Relaxed point defects in Cu2SiBeTe4 (I-4)

Each is one defect in a periodic cell, named by the atoms that it adds and removes. Nearby atoms may have rearranged, and its site needn't be the most stable one. Unless it was free, the lattice is the bulk crystal's, which may come from another functional.

One Cu vacancy (Be8Cu15Si8Te32), relaxed in r2SCAN+rVV10:
63
Lattice="-11.7281 0 0 0 -11.7281 0 17.5921 17.5921 11.4877" pbc="T T T"
Si -8.803 -8.835 0.027
Si -2.925 -8.757 0.027
Cu -5.866 -5.859 0.002
Cu -0.039 -5.922 0.047
Si -8.81 -2.934 0.005
Si -2.918 -2.93 0.005
Cu -5.862 -0.005 0.002
Cu 0.039 0.057 0.047
Te -7.373 -7.289 1.485
Te 1.504 -4.456 1.489
Te -4.343 -4.44 1.489
Te -7.385 -1.424 1.489
Te -1.504 -1.409 1.489
Te -4.355 1.425 1.485
Te -1.47 -7.398 1.574
Te 1.47 1.534 1.574
Be -2.897 -5.886 2.837
Be 2.897 0.022 2.837
Be 2.91 -5.899 2.906
Cu -5.864 -2.932 2.872
Cu 0 -2.932 2.868
Be -2.91 0.035 2.906
Cu -5.864 2.932 2.876
Te -1.398 1.462 4.17
Te 1.398 4.402 4.17
Te 4.356 -4.453 4.254
Te -1.507 -4.441 4.259
Te -4.356 -1.411 4.254
Te 1.507 -1.423 4.259
Te 4.341 1.428 4.255
Te -4.341 4.436 4.255
Cu 2.938 -2.93 5.741
Cu 8.791 -2.934 5.741
Si -0.039 0.007 5.717
Si 5.862 0.014 5.739
Cu -2.875 2.893 5.697
Cu 2.875 2.971 5.697
Si 0.039 5.857 5.717
Si 5.866 5.85 5.739
Te 1.411 1.501 7.214
Te 7.305 1.518 7.217
Te 4.423 4.346 7.217
Te 10.317 4.363 7.214
Te 1.429 7.374 7.234
Te 7.28 7.365 7.233
Te 4.448 10.227 7.233
Te 10.299 10.218 7.234
Be 5.864 2.932 8.616
Be 11.728 2.932 8.603
Cu 2.941 5.868 8.622
Cu 8.8 5.855 8.61
Be 5.864 8.796 8.629
Be 11.728 8.796 8.616
Cu 2.928 11.737 8.61
Cu 8.787 11.724 8.622
Te 13.159 4.348 9.999
Te 7.278 4.373 10.014
Te 4.433 7.385 10.018
Te 10.306 7.367 9.997
Te 7.295 10.207 10.018
Te 13.15 10.225 9.997
Te 4.45 13.219 10.014
Te 10.297 13.244 9.999
